Relaxed structures from a DFT study of interstitial H at the metastable form of the coincidence interface of Si-terminated NiSi2(111) with O-terminated α-quartz SiO2(0001)

They can include metastable forms and reference structures, such as a clean host or a free molecule. Learned potentials proposed many of the starting structures, and made any amorphous part.

A periodic cell (HNi32Si64), relaxed in r2SCAN:
97
Lattice="10.7722 0 0 0 10.7722 0 0 0 10.7722" pbc="T T T"
Ni 10.75 0.015 0.012
Si 1.338 1.342 1.339
Si 4.027 1.334 1.332
Si 6.736 1.343 1.341
Si 1.362 4.043 1.328
Si 4.043 4.033 1.331
Si 6.74 4.027 1.332
Si 9.421 4.029 1.341
Si 1.35 6.725 1.34
Si 4.035 6.731 1.334
Si 6.731 6.722 1.331
Si 9.432 6.739 1.331
Si 1.33 9.436 1.343
Si 4.039 9.415 1.339
Si 6.723 9.405 1.329
Si 9.422 9.426 1.339
Si 9.247 1.519 1.517
H 8.231 2.534 2.533
Ni 0.076 2.71 2.706
Ni 5.375 2.678 2.675
Ni 2.706 5.382 2.683
Ni 8.087 5.391 2.675
Ni 0.009 8.064 2.687
Ni 5.383 8.06 2.683
Ni 8.054 10.689 2.707
Ni 2.7 10.756 2.687
Si 1.361 1.333 4.039
Si 4.042 1.334 4.03
Si 6.738 1.335 4.024
Si 9.418 1.345 4.024
Si 1.368 4.05 4.048
Si 4.048 4.03 4.026
Si 6.756 4.009 4.006
Si 9.43 4.027 4.023
Si 1.353 6.723 4.029
Si 4.042 6.722 4.031
Si 6.736 6.718 4.027
Si 9.43 6.722 4.031
Si 1.345 9.419 4.028
Si 4.042 9.413 4.029
Si 6.714 9.396 4.048
Si 9.433 9.405 4.039
Ni 2.707 2.687 5.379
Ni 8.087 2.679 5.388
Ni 0.005 5.39 5.386
Ni 5.391 5.374 5.371
Ni 2.693 8.071 5.379
Ni 8.079 8.059 5.38
Ni 0.004 10.761 5.383
Ni 5.375 10.759 5.387
Si 1.35 1.342 6.721
Si 4.035 1.338 6.728
Si 6.731 1.334 6.719
Si 9.431 1.335 6.736
Si 1.354 4.033 6.72
Si 4.043 4.033 6.72
Si 6.736 4.03 6.715
Si 9.43 4.033 6.719
Si 1.345 6.733 6.73
Si 4.043 6.723 6.719
Si 6.731 6.722 6.72
Si 9.428 6.731 6.728
Si 1.346 9.42 6.73
Si 4.031 9.419 6.73
Si 6.733 9.413 6.72
Si 9.422 9.415 6.722
Ni 0.01 2.691 8.061
Ni 5.384 2.686 8.057
Ni 2.694 5.382 8.068
Ni 8.079 5.382 8.057
Ni 5.383 8.071 8.068
Ni 10.769 8.082 8.079
Ni 2.683 10.768 8.078
Ni 8.075 10.757 8.061
Si 1.33 1.346 9.433
Si 4.04 1.341 9.411
Si 6.724 1.332 9.402
Si 9.423 1.342 9.422
Si 1.347 4.031 9.416
Si 4.043 4.033 9.409
Si 6.715 4.049 9.395
Si 9.434 4.043 9.402
Si 1.347 6.734 9.415
Si 4.031 6.733 9.417
Si 6.733 6.724 9.409
Si 9.423 6.725 9.412
Si 1.329 9.436 9.433
Si 4.031 9.419 9.415
Si 6.733 9.418 9.416
Si 9.42 9.437 9.432
Ni 8.057 2.709 10.688
Ni 2.702 2.69 10.753
Ni 0.006 5.387 10.757
Ni 5.376 5.389 10.757
Ni 2.683 8.082 10.766
Ni 8.075 8.064 10.753
Ni 5.378 10.76 10.757

A periodic cell (HNi32Si64), relaxed in r2SCAN:
97
Lattice="10.7722 0 0 0 10.7722 0 0 0 10.7722" pbc="T T T"
H 8.086 9.221 1.061
Si 1.363 1.393 1.335
Si 4.035 1.397 1.337
Si 6.741 1.385 1.33
Si 9.428 1.386 1.33
Si 1.349 4.069 1.336
Si 4.048 4.067 1.336
Si 6.742 4.075 1.34
Si 9.428 4.073 1.339
Si 1.362 6.743 1.333
Si 4.036 6.745 1.335
Si 6.729 6.75 1.344
Si 9.441 6.751 1.344
Si 1.403 9.456 1.335
Si 3.995 9.454 1.335
Si 6.511 9.53 1.411
Si 9.659 9.527 1.409
Ni 2.699 0.042 2.693
Ni 8.084 0.059 2.712
Ni 0 2.723 2.681
Ni 5.398 2.724 2.682
Ni 2.698 5.399 2.687
Ni 8.085 5.412 2.699
Ni 0.042 8.087 2.702
Ni 5.355 8.088 2.702
Si 1.346 1.38 4.031
Si 4.051 1.378 4.031
Si 6.742 1.393 4.044
Si 9.428 1.391 4.043
Si 1.349 4.062 4.029
Si 4.048 4.064 4.03
Si 6.737 4.067 4.035
Si 9.432 4.068 4.035
Si 1.366 6.749 4.043
Si 4.032 6.747 4.042
Si 6.733 6.76 4.038
Si 9.437 6.758 4.038
Si 6.741 9.449 4.038
Si 1.362 9.456 4.046
Si 4.035 9.458 4.047
Si 9.428 9.451 4.038
Ni 0 0.031 5.375
Ni 5.397 0.031 5.376
Ni 2.699 2.721 5.374
Ni 8.085 2.739 5.391
Ni 0.009 5.408 5.379
Ni 5.388 5.409 5.379
Ni 2.699 8.105 5.39
Ni 8.084 8.104 5.383
Si 1.35 1.377 6.715
Si 4.048 1.379 6.716
Si 6.738 1.382 6.72
Si 9.432 1.384 6.72
Si 1.357 4.07 6.721
Si 4.041 4.067 6.721
Si 6.739 4.079 6.73
Si 9.431 4.076 6.729
Si 1.351 6.757 6.723
Si 4.046 6.76 6.724
Si 6.736 6.758 6.722
Si 9.433 6.76 6.721
Si 1.35 9.458 6.72
Si 4.048 9.456 6.719
Si 6.742 9.461 6.726
Si 9.428 9.458 6.725
Ni 2.699 0.036 8.053
Ni 8.085 0.047 8.064
Ni 0.009 2.727 8.061
Ni 5.389 2.728 8.061
Ni 2.699 5.415 8.068
Ni 8.085 5.424 8.076
Ni 0.009 8.105 8.06
Ni 5.389 8.105 8.061
Si 1.366 1.392 9.402
Si 4.033 1.39 9.401
Si 6.733 1.387 9.412
Si 9.437 1.385 9.412
Si 1.351 4.071 9.411
Si 4.047 4.073 9.412
Si 6.737 4.069 9.411
Si 9.433 4.071 9.411
Si 1.35 6.759 9.411
Si 4.048 6.757 9.411
Si 6.731 6.766 9.417
Si 9.439 6.764 9.416
Si 1.363 9.452 9.396
Si 4.036 9.456 9.397
Si 6.727 9.463 9.4
Si 9.443 9.465 9.399
Ni 0.042 0.049 10.739
Ni 5.356 0.05 10.74
Ni 8.085 8.092 10.742
Ni 2.699 2.739 10.757
Ni 8.085 2.731 10.756
Ni 0.007 5.409 10.758
Ni 5.391 5.41 10.759
Ni 2.699 8.099 10.752

A periodic cell (HNi32Si64), relaxed in r2SCAN:
97
Lattice="10.7722 0 0 0 10.7722 0 0 0 10.7722" pbc="T T T"
Ni 0 -0.001 0
Ni 5.387 0.001 0.002
Ni 2.683 2.69 -0.001
Ni 8.093 2.691 0.002
Ni 5.392 5.387 -0.001
Ni 10.749 5.386 0
Ni 2.684 8.081 -0.001
Ni 8.092 8.081 0
Si 1.342 1.346 1.348
Si 4.032 1.34 1.339
Si 6.747 1.336 1.338
Si 9.436 1.35 1.35
Si 1.338 4.043 1.339
Si 4.044 4.031 1.325
Si 6.738 4.036 1.341
Si 1.337 6.728 1.339
Si 4.045 6.742 1.329
Si 6.737 6.737 1.34
Si 1.342 9.424 1.348
Si 4.032 9.432 1.338
Si 6.747 9.437 1.338
Si 9.434 9.421 1.349
Si 9.418 4.04 1.359
Si 9.418 6.731 1.357
Ni 8.093 0 2.691
Ni 0.004 2.699 2.7
Ni 5.398 2.665 2.665
Ni 2.702 5.387 2.67
Ni 8.057 5.386 2.707
Ni 0.004 8.072 2.7
Ni 5.399 8.109 2.664
Ni 2.684 10.771 2.689
Si 1.338 1.338 4.044
Si 4.044 1.323 4.033
Si 6.738 1.34 4.034
Si 9.418 1.355 4.043
Si 1.351 4.039 4.041
Si 4.009 3.953 3.953
Si 6.701 4.038 4.04
Si 9.421 4.043 4.043
Si 1.351 6.73 4.041
Si 6.701 6.735 4.038
Si 9.422 6.727 4.043
Si 4.017 6.816 3.965
Si 1.338 9.431 4.043
Si 4.043 9.444 4.033
Si 6.738 9.431 4.034
Si 9.418 9.415 4.042
H 3.828 5.297 5.304
Ni 2.702 2.667 5.388
Ni 8.057 2.705 5.386
Ni 0.005 5.384 5.386
Ni 5.3 5.39 5.391
Ni 2.7 8.098 5.387
Ni 8.057 8.064 5.387
Ni 5.393 10.771 5.388
Ni 10.75 10.77 5.387
Si 1.337 1.337 6.731
Si 4.045 1.329 6.743
Si 6.738 1.338 6.741
Si 9.419 1.358 6.731
Si 1.352 4.041 6.73
Si 6.701 4.037 6.735
Si 9.421 4.041 6.729
Si 1.351 6.728 6.729
Si 6.702 6.735 6.736
Si 9.423 6.729 6.729
Si 1.338 9.432 6.731
Si 4.043 9.439 6.741
Si 6.739 9.433 6.74
Si 9.417 9.413 6.731
Si 4.016 3.962 6.819
Si 4.022 6.807 6.807
Ni 8.093 0 8.084
Ni 0.004 2.7 8.073
Ni 5.398 2.663 8.111
Ni 2.7 5.387 8.098
Ni 8.056 5.386 8.065
Ni 0.003 8.071 8.073
Ni 5.398 8.109 8.11
Ni 2.684 10.77 8.083
Si 1.342 1.349 9.424
Si 4.032 1.336 9.435
Si 6.747 1.338 9.438
Si 9.435 1.348 9.424
Si 1.338 4.042 9.432
Si 4.043 4.034 9.444
Si 6.738 4.032 9.433
Si 9.418 4.042 9.415
Si 1.338 6.73 9.432
Si 4.043 6.739 9.44
Si 6.738 6.74 9.433
Si 9.417 6.729 9.415
Si 1.341 9.421 9.424
Si 4.033 9.436 9.436
Si 6.746 9.435 9.437
Si 9.435 9.423 9.424

A periodic cell (HNi32Si64), relaxed in r2SCAN:
97
Lattice="10.7722 0 0 0 10.7722 0 0 0 10.7722" pbc="T T T"
Ni 5.359 5.369 0.026
Ni 10.758 5.396 0
Ni 8.063 8.075 0.007
Si 6.74 1.341 1.341
Si 1.347 1.358 1.345
Si 9.422 1.351 1.345
Si 9.405 4.049 1.345
Si 1.33 6.752 1.342
Si 1.339 9.435 1.346
Si 4.038 9.417 1.345
Si 9.414 9.425 1.347
Si 4.029 1.356 1.355
Si 1.345 4.04 1.357
Si 6.718 4.042 1.354
Si 4.031 6.73 1.353
Si 6.71 6.72 1.356
Si 9.419 6.741 1.354
Si 6.73 9.432 1.353
Si 3.854 3.866 1.53
H 2.838 2.851 2.545
Ni 8.085 0.002 2.697
Ni 5.455 2.673 2.719
Ni 10.753 2.706 2.688
Ni 8.08 5.4 2.702
Ni 2.663 5.468 2.721
Ni 5.388 8.092 2.701
Ni 10.762 8.097 2.697
Ni 2.694 10.766 2.689
Si 1.363 1.375 4.02
Si 4.037 1.357 4.037
Si 9.427 1.354 4.039
Si 1.346 4.049 4.037
Si 4.027 4.04 4.038
Si 9.423 4.05 4.045
Si 6.725 6.738 4.043
Si 9.421 6.743 4.042
Si 1.342 9.438 4.04
Si 4.038 9.435 4.045
Si 6.732 9.433 4.043
Si 9.422 9.434 4.045
Si 6.747 1.334 4.062
Si 6.74 4.051 4.052
Si 1.322 6.76 4.062
Si 4.04 6.752 4.053
Ni 10.77 0.011 5.385
Ni 2.694 2.706 5.401
Ni 8.085 2.698 5.393
Ni 5.383 5.396 5.397
Ni 10.754 5.397 5.401
Ni 2.686 8.098 5.393
Ni 8.073 8.085 5.393
Ni 5.385 10.767 5.401
Si 1.343 1.355 6.728
Si 4.038 1.352 6.733
Si 6.733 1.351 6.733
Si 9.422 1.351 6.734
Si 4.038 4.05 6.749
Si 6.73 4.043 6.736
Si 9.414 4.046 6.741
Si 1.339 4.051 6.734
Si 1.34 6.744 6.733
Si 4.03 6.742 6.736
Si 6.726 6.737 6.744
Si 9.411 6.737 6.745
Si 1.339 9.435 6.734
Si 4.035 9.425 6.742
Si 6.725 9.423 6.745
Si 9.423 9.434 6.732
Ni 2.687 0.003 8.07
Ni 8.074 0.002 8.082
Ni 5.389 2.694 8.074
Ni 10.763 2.697 8.07
Ni 2.682 5.401 8.075
Ni 8.063 5.388 8.093
Ni 5.376 8.073 8.092
Ni 10.763 8.085 8.082
Si 1.323 1.335 9.409
Si 4.041 1.342 9.414
Si 6.726 1.353 9.43
Si 9.422 1.351 9.423
Si 4.031 4.043 9.437
Si 6.709 4.039 9.445
Si 9.42 4.042 9.426
Si 1.33 4.052 9.415
Si 1.341 6.738 9.431
Si 4.027 6.72 9.447
Si 6.709 6.721 9.447
Si 9.412 6.737 9.429
Si 1.341 9.433 9.422
Si 4.03 9.432 9.426
Si 6.726 9.422 9.429
Si 9.412 9.424 9.431
Ni 2.664 2.676 10.701
Ni 8.081 2.693 10.766
Ni 2.682 8.093 10.767
Ni 5.385 10.769 10.77
Ni 10.756 10.766 10.771

A periodic cell (HNi32Si64), relaxed in r2SCAN:
97
Lattice="10.7722 0 0 0 10.7722 0 0 0 10.7722" pbc="T T T"
Ni 5.373 0.006 0
Ni 5.374 5.382 0.001
Si 9.342 1.122 1.278
Si 1.348 1.336 1.338
Si 4.023 1.352 1.343
Si 4.022 4.037 1.343
Si 1.349 4.054 1.338
Si 9.34 4.269 1.275
Si 1.352 6.744 1.349
Si 4.03 6.733 1.346
Si 6.702 6.743 1.346
Si 9.414 6.786 1.348
Si 1.352 9.418 1.349
Si 4.029 9.429 1.346
Si 6.702 9.418 1.346
Si 9.414 9.376 1.347
Si 6.711 1.35 1.353
Si 6.711 4.039 1.353
H 9.675 2.696 1.591
Ni 2.688 -0.001 2.696
Ni 0.006 2.695 2.71
Ni 5.365 2.694 2.699
Ni 2.688 5.391 2.697
Ni 8.047 5.424 2.715
Ni 5.359 8.081 2.698
Ni 10.77 8.081 2.704
Ni 8.046 10.737 2.715
Si 1.333 1.343 4.038
Si 4.027 1.345 4.043
Si 6.71 1.344 4.044
Si 1.333 4.048 4.038
Si 4.027 4.045 4.043
Si 6.71 4.045 4.043
Si 1.338 6.733 4.044
Si 4.025 6.732 4.043
Si 1.338 9.429 4.044
Si 4.025 9.429 4.043
Si 9.405 1.337 4.052
Si 9.405 4.053 4.053
Si 6.706 6.749 4.055
Si 9.414 6.744 4.058
Si 6.706 9.413 4.054
Si 9.415 9.419 4.059
Ni 10.762 0.001 5.392
Ni 2.673 2.695 5.379
Ni 8.049 2.694 5.39
Ni 5.369 5.391 5.394
Ni 10.762 5.39 5.393
Ni 2.682 8.081 5.388
Ni 8.061 8.081 5.403
Ni 5.369 10.77 5.394
Si 1.337 1.345 6.733
Si 4.02 1.35 6.726
Si 6.714 1.346 6.735
Si 9.409 1.353 6.729
Si 1.337 4.045 6.734
Si 4.02 4.04 6.726
Si 6.714 4.043 6.735
Si 9.409 4.036 6.728
Si 1.337 6.732 6.73
Si 4.028 6.74 6.734
Si 6.719 6.73 6.74
Si 9.412 6.733 6.736
Si 1.338 9.43 6.73
Si 4.028 9.422 6.734
Si 6.719 9.431 6.74
Si 9.412 9.429 6.735
Ni 8.066 0.007 8.079
Ni 5.359 2.694 8.065
Ni 10.765 2.695 8.072
Ni 2.688 5.391 8.076
Ni 8.066 5.382 8.08
Ni 5.376 8.081 8.082
Ni 10.764 8.081 8.064
Ni 2.687 10.771 8.075
Si 1.338 1.344 9.417
Si 4.029 1.346 9.42
Si 9.418 1.35 9.417
Si 6.706 1.352 9.412
Si 1.337 4.045 9.417
Si 4.029 4.043 9.42
Si 6.706 4.036 9.412
Si 9.419 4.039 9.418
Si 1.348 6.749 9.412
Si 4.033 6.73 9.425
Si 6.718 6.729 9.424
Si 9.412 6.744 9.408
Si 1.348 9.413 9.412
Si 4.033 9.431 9.425
Si 6.718 9.432 9.424
Si 9.412 9.418 9.408
Ni 8.038 2.694 10.745
Ni 2.685 2.695 10.756
Ni 0.009 5.425 10.753
Ni 2.697 8.081 10.767
Ni 8.055 8.081 10.761
Ni 0.009 10.738 10.753

A periodic cell (HNi37O48Si94), relaxed in r2SCAN with the first 33 atoms held:
180
Lattice="9.52 3.2978 0 -7.616 6.5957 0 -0.1649 -0.3403 27.5244" pbc="T T T"
Si -4.725 6.438 22.574
Si 0.007 7.894 22.567
Si -1.216 3.281 22.749
Si 3.422 4.505 22.912
O 3.299 1.285 23.177
O 0.062 6.481 23.345
O -1.65 4.631 23.546
O 7.673 2.518 23.643
O -0.281 2.346 23.702
O 2.869 5.795 23.733
O -5.008 5.403 23.787
O 3.897 3.492 24.135
Si -0.904 5.771 24.498
Si 3.814 1.872 24.638
Si 0.181 2.374 25.287
Si 2.185 5.782 25.254
Si 0.182 8.958 25.283
Si -5.48 5.61 25.359
Si 5.989 5.664 25.499
Ni -1.783 7.681 25.869
Ni 2.107 1.283 26.104
Ni 4.049 4.513 26.11
Ni 0.314 4.602 26.08
Ni -1.708 1.211 26.214
Ni 2.094 7.889 26.163
Ni -3.618 4.494 26.277
Si 0.221 0.179 26.719
Si 5.904 3.304 26.705
Si 3.986 6.716 26.737
Si 2.149 3.438 26.804
Si -1.619 3.474 26.782
Si -3.626 6.698 26.785
Si 0.19 6.78 26.765
Si -1.545 8.129 0.691
Si 2.301 1.589 0.826
Si 4.204 4.816 0.816
Si 0.429 4.882 0.817
Si -1.507 1.579 0.894
Si -3.369 4.903 0.932
Si 2.289 8.18 0.863
Ni 6.112 3.719 1.609
Ni 4.216 7.038 1.605
Ni 0.368 7.082 1.647
Ni 0.399 0.489 1.668
Ni -1.463 3.777 1.685
Ni 2.313 3.772 1.695
Ni -3.416 7.094 1.684
Si 6.127 5.942 2.35
Si 0.419 2.671 2.417
Si 4.209 2.672 2.409
Si -5.319 5.962 2.37
Si -1.508 5.986 2.408
Si 2.286 5.982 2.362
Si 0.402 9.264 2.385
Si 6.115 3.747 3.928
Si 0.38 7.07 3.949
Si 4.201 7.059 3.928
Si 0.4 0.48 3.971
Si -1.49 3.774 3.975
Si 2.314 3.767 3.979
Si -3.409 7.082 3.971
Ni -5.314 5.961 4.722
Ni 2.285 5.98 4.706
Ni 6.113 5.95 4.679
Ni 0.403 9.259 4.732
Ni 0.414 2.676 4.766
Ni 4.221 2.674 4.763
Ni -1.518 5.973 4.757
Si -1.504 1.569 5.476
Si 2.318 1.565 5.511
Si -3.416 4.847 5.483
Si 0.394 4.884 5.51
Si 4.196 4.881 5.462
Si -1.5 8.17 5.529
Si 2.306 8.163 5.5
Si 6.1 5.95 7.024
Si 0.413 2.673 7.088
Si 4.216 2.661 7.095
Si -5.304 5.969 7.073
Si -1.528 5.989 7.088
Si 2.284 5.978 7.053
Si 0.414 9.249 7.072
Ni 4.182 4.875 7.749
Ni -1.508 1.562 7.766
Ni 2.322 1.568 7.829
Ni -3.423 4.832 7.795
Ni 0.38 4.9 7.818
Ni 2.322 8.154 7.816
Ni -1.494 8.175 7.854
Si 0.418 0.472 8.57
Si -1.513 3.757 8.558
Si 2.291 3.772 8.603
Si 6.094 3.786 8.585
Si -3.394 7.045 8.61
Si 4.206 7.043 8.627
Si 0.4 7.11 8.655
Si -1.46 1.561 10.115
Si 4.155 4.822 10.101
Si -3.422 4.819 10.213
Si 0.344 4.97 10.184
Si 2.348 8.213 10.241
Si 2.433 1.592 10.353
Si -1.549 8.26 10.395
Ni 0.456 0.507 10.796
Ni -1.506 3.751 10.801
Ni 2.165 3.887 10.842
Ni 6.144 3.923 10.814
Ni -3.329 6.934 10.834
Ni 4.207 7.037 10.886
Ni 0.435 7.205 10.917
Ni 4.168 2.696 11.394
Si 0.402 2.66 11.598
Si 2.216 6.031 11.632
Si 8.013 2.832 11.707
Si -5.285 5.984 11.654
Si -1.401 5.998 11.691
Si 6.123 6.003 11.743
Ni 4.055 4.967 12.458
Si -1.403 3.055 13.099
H -5.239 6.024 13.146
Si 3.713 2.914 13.529
Si 8.076 4.036 13.761
Si -0.892 5.213 13.882
Si 3.912 6.319 14.087
O 2.29 2.947 14.382
O -0.132 0.111 14.533
O 4.64 1.921 14.474
O 2.903 7.528 14.483
O 0.603 5.039 14.568
O 6.837 4.152 14.858
O -1.748 6.142 14.888
O 5.201 6.438 15.067
Si 1.485 3.934 15.385
Si 2.18 8.689 15.386
Si -2.593 7.355 15.54
Si 6.184 5.33 15.774
O 0.815 8.086 15.995
O -3.909 6.657 16.153
O 0.506 3.047 16.341
O 2.606 4.759 16.254
O -2.151 2.938 16.381
O -6.363 5.836 16.575
O -1.706 7.992 16.736
O 5.232 4.571 16.829
Si -0.827 3.173 17.277
Si -4.947 6.159 17.271
Si -0.191 8.207 17.257
Si 3.732 4.598 17.434
O -0.812 4.662 17.885
O 7.533 3.049 17.981
O -4.461 4.81 18.044
O 3.49 3.199 18.172
O 2.447 0.75 18.334
O 0.237 7.055 18.304
O 3.635 5.867 18.417
O -0.899 2.092 18.465
Si -0.306 5.712 19.008
Si 4.296 7.162 19.13
Si 3 2.017 19.154
Si 7.941 4.089 19.15
O 3.094 8.01 19.767
O 0.919 5.083 19.869
O -1.598 6.096 19.886
O 4.269 1.563 20.046
O 1.744 2.564 19.998
O 6.629 4.45 20.042
O -0.452 0.174 20.096
O -4.179 3.396 20.269
Si 1.133 3.793 20.842
Si -2.441 7.077 20.844
Si 2.338 8.954 20.826
Si 5.902 5.432 21.117
O -0.345 3.498 21.406
O -3.442 6.077 21.649
O -6.083 6.454 21.701
O -1.385 7.943 21.727
O 1.328 8.004 21.654
O 4.649 4.746 21.891
O 2.158 4.011 22.058
O -2.58 2.57 22.266

A periodic cell (HNi37O48Si94), relaxed in r2SCAN with the first 33 atoms held:
180
Lattice="9.52 3.2978 0 -7.616 6.5957 0 -0.1649 -0.3403 27.5244" pbc="T T T"
Si -4.725 6.438 22.574
Si 0.007 7.894 22.567
Si -1.216 3.281 22.749
Si 3.422 4.505 22.912
O 3.299 1.285 23.177
O 0.062 6.481 23.345
O -1.65 4.631 23.546
O 7.673 2.518 23.643
O -0.281 2.346 23.702
O 2.869 5.795 23.733
O -5.008 5.403 23.787
O 3.897 3.492 24.135
Si -0.904 5.771 24.498
Si 3.814 1.872 24.638
Si 0.181 2.374 25.287
Si 2.185 5.782 25.254
Si 0.182 8.958 25.283
Si -5.48 5.61 25.359
Si 5.989 5.664 25.499
Ni -1.783 7.681 25.869
Ni 2.107 1.283 26.104
Ni 4.049 4.513 26.11
Ni 0.314 4.602 26.08
Ni -1.708 1.211 26.214
Ni 2.094 7.889 26.163
Ni -3.618 4.494 26.277
Si 0.221 0.179 26.719
Si 5.904 3.304 26.705
Si 3.986 6.716 26.737
Si 2.149 3.438 26.804
Si -1.619 3.474 26.782
Si -3.626 6.698 26.785
Si 0.19 6.78 26.765
Si -1.54 8.147 0.686
Si 2.305 1.607 0.825
Si 4.209 4.833 0.811
Si 0.433 4.901 0.814
Si -1.503 1.602 0.892
Si -3.362 4.924 0.931
Si 2.295 8.198 0.863
Ni 6.117 3.743 1.603
Ni 0.374 7.104 1.638
Ni 4.224 7.057 1.597
Ni 0.401 0.509 1.663
Ni -1.456 3.8 1.683
Ni 2.318 3.793 1.686
Ni -3.41 7.118 1.673
Si 6.134 5.968 2.349
Si 0.427 2.696 2.411
Si 4.216 2.696 2.404
Si -5.312 5.984 2.359
Si -1.501 6.011 2.4
Si 2.292 6.004 2.351
Si 0.403 9.288 2.38
Si 6.122 3.793 3.917
Si 0.39 7.11 3.937
Si 4.214 7.097 3.919
Si 0.404 0.515 3.967
Si -1.475 3.815 3.972
Si 2.326 3.805 3.967
Si -3.397 7.12 3.959
Ni 4.234 2.713 4.749
Ni -5.304 6 4.7
Ni -1.505 6.019 4.745
Ni 2.296 6.019 4.689
Ni 6.127 6 4.683
Ni 0.401 9.3 4.728
Ni 0.431 2.712 4.757
Si 4.209 4.921 5.442
Si -1.492 1.612 5.467
Si 2.336 1.601 5.507
Si -3.403 4.904 5.482
Si 0.406 4.925 5.49
Si -1.494 8.21 5.535
Si 2.314 8.208 5.476
Si -5.286 6.025 7.049
Si 2.3 6.035 7.027
Si 6.125 6.019 7.019
Si 0.434 2.727 7.074
Si 4.239 2.719 7.073
Si 8.028 2.709 7.061
Si -1.507 6.053 7.075
Ni 4.203 4.937 7.726
Ni -1.486 1.62 7.761
Ni 2.354 1.62 7.826
Ni -3.399 4.92 7.8
Ni 0.398 4.958 7.799
Ni 2.33 8.219 7.779
Ni -1.491 8.23 7.884
Si -1.494 3.822 8.539
Si 0.437 0.531 8.559
Si 2.309 3.835 8.558
Si 6.113 3.85 8.563
Si 4.221 7.116 8.588
Si 0.42 7.167 8.637
Si -3.374 7.116 8.678
Si 4.18 4.881 10.043
Si -1.452 1.618 10.104
Si -3.381 4.914 10.193
Si 0.374 5.032 10.163
Si 2.349 8.272 10.171
Si 2.469 1.682 10.279
Si -1.556 8.331 10.417
Ni 0.483 0.565 10.798
Ni -1.474 3.818 10.778
Ni 2.219 3.957 10.787
Ni 6.143 3.981 10.789
Ni 4.228 7.158 10.83
Ni 0.442 7.263 10.899
Ni -3.327 7.009 10.973
Si 0.453 2.732 11.539
Ni 4.169 2.747 11.62
Si -5.309 6.044 11.617
Si 2.236 6.108 11.594
Si -3.357 2.8 11.686
Si 8.025 2.872 11.684
Si -1.344 6.036 11.725
Ni 4.139 5.156 12.317
H 4.539 3.683 12.915
Si -1.355 3.001 13.049
Si 3.563 2.152 13.563
Si 8.087 4.016 13.764
Si -0.821 5.085 13.869
Si 3.986 6.394 14.03
O 2.308 2.748 14.426
O 3.02 7.647 14.396
O 0.704 4.932 14.506
O -0.148 0.132 14.604
O 4.54 1.474 14.658
O 6.814 4.146 14.816
O -1.737 5.794 15
O 5.21 6.413 15.098
Si 1.54 3.828 15.372
Si 2.567 8.867 15.383
Si -2.246 7.151 15.698
Si 6.195 5.299 15.782
O -5.61 6.191 16.025
O 2.666 4.662 16.211
O -0.99 8.002 16.227
O -2.124 2.887 16.389
O 0.526 3.01 16.35
O 1.624 8.262 16.537
O 5.265 4.532 16.854
O -3.183 6.701 16.923
Si -0.807 3.156 17.283
Si -4.658 6.197 17.332
Si 0.198 8.238 17.293
Si 3.752 4.526 17.429
O -0.786 4.651 17.88
O 7.544 3.042 18.044
O -4.571 4.724 17.993
O 3.499 3.112 18.141
O 0.272 7.03 18.343
O 2.389 0.682 18.389
O 3.6 5.778 18.432
O -0.871 2.096 18.489
Si -0.294 5.689 19.02
Si 4.216 7.11 19.119
Si 2.989 1.97 19.163
Si 7.948 4.112 19.188
O 3.019 7.982 19.735
O 0.929 5.061 19.881
O -1.587 6.067 19.898
O 4.27 1.526 20.04
O 1.754 2.55 20.009
O 6.62 4.49 20.039
O -0.464 0.195 20.155
O -4.245 3.403 20.271
Si -2.431 7.056 20.849
Si 2.33 8.943 20.827
Si 1.138 3.775 20.853
Si 5.882 5.456 21.119
O -0.345 3.478 21.404
O -3.428 6.068 21.668
O -6.06 6.428 21.673
O -1.377 7.942 21.716
O 1.336 7.993 21.668
O 4.646 4.743 21.891
O 2.156 3.998 22.07
O -2.595 2.599 22.26
